Relaxed surfaces of K8Bi7SbO24 (R3)

Miller indices refer to the conventional cell with roughly a = 11.3 Å, c = 18.4 Å. A slab's termination, or an adsorbate's site, needn't be the most stable one. Unless it was free, the lattice is the bulk crystal's, which may come from another functional.

A (0001) slab (14 Bi, 16 K, 48 O and 2 Sb atoms), relaxed in r2SCAN with the first 32 atoms held:
80
Lattice="11.3129 0 0 -5.6564 9.7973 0 0 0 26.7918" pbc="T T F"
O 4.585 1.981 11.509
O 7.305 2.98 11.509
O 5.08 4.836 11.509
O 7.9 0.044 11.574
O 2.28 0.066 11.572
O 10.116 1.941 11.572
O 1.745 2.933 11.574
O -0.583 4.937 11.569
O 1.673 6.824 11.569
O 7.325 6.82 11.574
O -1.09 7.834 11.569
O 4.574 7.79 11.572
K 0 0 12.921
K 5.633 0.021 12.909
K 2.858 4.908 12.909
K 8.478 4.868 12.909
K 8.461 1.628 13.871
K 2.836 1.656 13.871
K 0 6.532 13.886
K 5.673 6.514 13.871
O 6.22 1.586 15.225
O -1.722 3.585 15.223
O 3.92 3.618 15.225
O 1.161 4.575 15.226
O 6.829 4.593 15.225
O -2.275 6.505 15.226
O 3.413 6.513 15.223
O 1.114 8.515 15.226
O -1.69 9.496 15.223
O 0.623 1.496 15.283
O -4.672 8.51 15.283
O 4.049 9.589 15.283
K 0 0 8
K -2.821 4.917 7.964
K 2.809 4.895 7.964
K 0.013 9.782 7.964
O 3.402 0 9.13
O 1.135 1.985 9.134
O -1.701 2.946 9.13
O 0.551 4.868 9.131
O -1.717 6.886 9.131
O 3.955 6.851 9.13
O -4.504 7.822 9.134
O 1.165 7.841 9.131
O 3.37 9.787 9.134
O 6.655 1.975 9.196
O 4.04 3.046 9.196
O 6.275 4.776 9.196
Bi 2.872 1.671 10.293
Bi 8.43 1.652 10.293
Bi 0 6.532 10.294
Bi 5.667 6.475 10.293
Bi -0.009 3.256 10.406
Sb 5.656 3.266 10.387
Bi -2.832 8.177 10.406
Bi 2.841 8.161 10.406
Bi 0.01 3.212 16.39
Bi 5.656 3.266 16.394
Bi -2.88 8.183 16.39
Bi 2.87 8.2 16.39
Sb 0 0 16.479
Bi -2.816 4.895 16.504
Bi 2.825 4.911 16.504
Bi -0.009 9.788 16.504
O -0.575 1.555 17.595
O 4.598 8.522 17.595
O -4.022 9.518 17.595
O 5.075 1.655 17.658
O 1.678 3.57 17.666
O 7.342 3.568 17.658
O -1.102 4.524 17.665
O 4.552 4.575 17.658
O -3.404 6.56 17.666
O 2.29 6.581 17.665
O -1.188 8.49 17.665
O 1.726 9.465 17.666
K 2.812 1.6 18.823
K 8.521 1.635 18.823
K 0 6.532 18.797
K 5.636 6.562 18.823
